Relaxed point defects in CrSi11O25 (C2)

Each is one defect in a periodic cell, named by the atoms that it adds and removes. Nearby atoms may have rearranged, and its site needn't be the most stable one. Unless it was free, the lattice is the bulk crystal's, which may come from another functional.

One O vacancy (Cr6O149Si66, net moment 2 μB), relaxed in r2SCAN:
221
Lattice="4.3965 7.4585 0.0936 4.3965 -7.4585 0.0936 4.4486 0 -51.1947" pbc="T T T"
O 8.969 -4.415 -51.087
O 8.965 5.529 -51.077
O 6.483 1.297 -50.767
O 10.872 -1.189 -50.671
O 10.874 3.783 -50.676
Si 7.509 -4.904 -50.609
Si 7.517 0.068 -50.621
Si 7.504 5.037 -50.604
O 7.531 -5.363 -49.064
O 7.572 -0.393 -49.078
O 7.522 4.564 -49.062
Si 7.576 -4.902 -47.52
Si 7.586 0.071 -47.535
Si 7.573 5.033 -47.52
O 8.608 -3.672 -47.369
O 8.612 1.302 -47.363
O 8.604 6.268 -47.393
O 6.12 0.558 -47.075
O 10.517 -1.933 -46.927
O 10.52 3.043 -46.923
O 8.032 -6.163 -46.624
O 8.026 -1.185 -46.623
Si 4.667 0.064 -46.583
O 8.034 3.786 -46.606
Si 9.052 -2.418 -46.457
Si 9.061 2.551 -46.445
O 4.716 -0.407 -45.043
O 9.065 -2.88 -44.915
O 9.088 2.076 -44.904
Si 4.718 0.02 -43.492
Si 9.105 -2.461 -43.358
O 5.776 1.218 -43.273
Si 9.125 2.491 -43.345
O 10.157 -1.257 -43.167
O 10.178 3.698 -43.158
O 7.65 -1.972 -42.863
O 7.666 2.996 -42.872
O 12.053 0.526 -42.84
O 5.13 -1.263 -42.611
O 9.547 -3.752 -42.501
O 9.553 1.215 -42.461
Si 6.189 -2.462 -42.389
Si 6.202 2.506 -42.408
Si 10.619 0.018 -42.29
O 6.177 -2.83 -40.808
O 6.235 2.089 -40.829
O 10.723 -0.427 -40.735
Cr 5.825 -1.891 -39.363
O 6.684 -0.591 -39.373
Cr 6.753 2.907 -39.383
O 8.311 3.052 -39.424
O 6.143 4.348 -39.387
O 7.939 -6.254 -39.338
Cr 11.712 -0.224 -39.29
O 8.55 6.018 -39.346
O 6.068 -2.822 -37.897
O 6.289 2.095 -37.915
O 10.73 -0.443 -37.838
Si 6.227 -2.488 -36.314
Si 10.69 -0.031 -36.275
Si 6.287 2.48 -36.328
O 7.353 -6.304 -36.113
O 7.314 -1.319 -36.119
O 7.339 3.678 -36.105
O 9.212 0.467 -35.857
O 9.218 -4.495 -35.775
O 4.804 -1.985 -35.74
O 6.686 -3.815 -35.529
O 6.707 1.178 -35.479
Si 7.761 -4.99 -35.284
O 11.065 -1.304 -35.348
Si 7.779 -0.017 -35.297
Si 7.73 4.965 -35.214
O 7.795 -5.353 -33.715
O 7.865 -0.396 -33.733
O 7.729 4.534 -33.662
Si 7.83 -4.901 -32.171
Si 7.84 0.068 -32.19
O 4.448 -1.198 -32.116
Si 7.81 5.027 -32.13
O 8.859 -3.669 -32.008
O 8.857 1.306 -32.008
O 6.373 -4.414 -31.68
O 6.365 0.547 -31.749
O 6.366 5.53 -31.62
O 3.888 1.296 -31.367
O 8.27 -1.182 -31.265
Si 4.918 0.063 -31.226
O 8.285 3.785 -31.217
Si 9.291 -2.417 -31.087
Si 9.316 2.551 -31.091
O 4.979 -0.391 -29.68
O 9.362 2.071 -29.553
O 9.29 -2.888 -29.545
Si 4.986 0.062 -28.132
O 6.018 -3.684 -27.952
Si 9.364 -2.426 -28.003
O 6.015 1.292 -27.958
Si 9.385 2.542 -28.011
O 10.4 -1.197 -27.868
O 3.521 0.547 -27.664
O 7.917 -1.933 -27.49
O 7.925 3.033 -27.535
O 5.421 -1.197 -27.223
O 5.436 3.776 -27.201
O 9.833 1.289 -27.099
Si 6.45 -2.425 -27.04
Si 10.865 0.056 -26.966
Si 6.467 2.545 -27.05
O 6.454 -2.887 -25.496
O 6.501 2.081 -25.506
O 6.524 7.049 -25.516
Si 2.137 0.056 -24.066
Si 6.517 -2.428 -23.953
Si 6.531 2.544 -23.962
O 3.165 1.287 -23.901
O 7.553 -1.2 -23.811
O 7.562 3.775 -23.805
O 5.073 3.034 -23.48
O 5.068 -1.935 -23.447
O 9.466 0.545 -23.413
O 6.979 -3.686 -23.056
O 6.982 1.288 -23.056
O 6.971 6.26 -23.057
Si 3.604 -2.428 -22.984
Si 3.615 2.543 -22.995
Si 8.013 0.057 -22.911
O 3.65 2.081 -21.451
O 3.62 -2.895 -21.442
O 8.06 -0.405 -21.366
Si 3.68 -2.426 -19.901
Si 3.69 2.547 -19.909
O 4.712 -1.193 -19.768
Si 8.087 0.061 -19.823
O 4.718 3.782 -19.762
O 9.114 1.296 -19.67
O 6.63 -4.423 -19.325
O 6.627 0.548 -19.342
O 6.627 5.523 -19.302
O 4.144 -3.679 -18.996
O 4.144 1.294 -19.001
O 8.535 -1.191 -18.911
Si 5.17 0.058 -18.855
Si 5.17 -4.914 -18.847
Si 5.162 5.032 -18.842
O 5.201 -5.389 -17.31
O 5.207 -0.415 -17.317
O 5.176 4.557 -17.304
Si 5.193 -5.041 -15.737
Si 5.193 -0.068 -15.744
Si 5.186 4.904 -15.731
O 6.277 -3.886 -15.442
O 6.276 1.086 -15.446
O 6.274 6.057 -15.447
O 3.726 0.439 -15.302
O 8.122 -2.046 -15.177
O 8.124 2.925 -15.197
O 5.583 -6.368 -14.915
O 5.578 -1.395 -14.919
O 5.583 3.576 -14.913
Si 2.288 -0.056 -14.761
Si 6.677 -2.542 -14.658
Si 6.684 2.429 -14.663
O 2.373 -0.357 -13.163
O 6.741 -2.846 -13.059
O 6.762 2.126 -13.065
O 3.83 -3.418 -11.96
O 3.829 1.563 -11.96
O 8.229 -0.946 -11.866
Cr 2.596 0.627 -11.742
Cr 6.983 -1.863 -11.64
Cr 6.987 3.114 -11.646
O 5.741 -5.919 -11.436
O 5.746 -0.931 -11.426
O 5.74 4.035 -11.441
O 2.837 -0.342 -10.313
O 7.216 -2.832 -10.21
O 7.22 2.148 -10.214
Si 2.906 -0.022 -8.717
Si 7.298 -2.511 -8.615
Si 7.299 2.464 -8.618
O 3.999 -3.84 -8.472
O 4 1.133 -8.472
O 8.395 -1.356 -8.383
O 1.462 0.473 -8.195
O 5.858 -2.014 -8.081
O 5.859 2.96 -8.085
O 3.314 -1.358 -7.922
O 3.315 3.614 -7.913
O 7.711 1.126 -7.829
Si 4.392 -2.521 -7.638
Si 8.793 -0.035 -7.553
Si 4.395 2.451 -7.636
O 4.381 -2.883 -6.068
O 4.393 2.085 -6.067
O 8.796 -0.396 -5.983
Si 4.419 -2.413 -4.528
Si 4.424 2.557 -4.528
O 5.452 -6.151 -4.38
O 5.447 -1.179 -4.381
Si 8.821 0.075 -4.444
O 5.45 3.793 -4.378
O 2.962 -1.923 -4.042
O 7.36 0.566 -3.974
O 2.965 3.048 -4.049
O 4.875 -3.664 -3.618
O 4.877 1.307 -3.613
O 4.871 6.281 -3.623
Si 5.904 -4.898 -3.469
Si 5.908 0.074 -3.475
Si 5.899 5.047 -3.468
O 1.541 2.092 -2.02
O 5.962 -0.398 -1.934
O 5.925 4.582 -1.926
Si 1.573 -2.417 -0.475
Si 1.58 2.554 -0.476
Si 5.983 0.066 -0.39
O 2.607 -1.189 -0.326
O 2.611 3.785 -0.325
O 7.014 1.295 -0.227
O 4.52 0.559 0.075
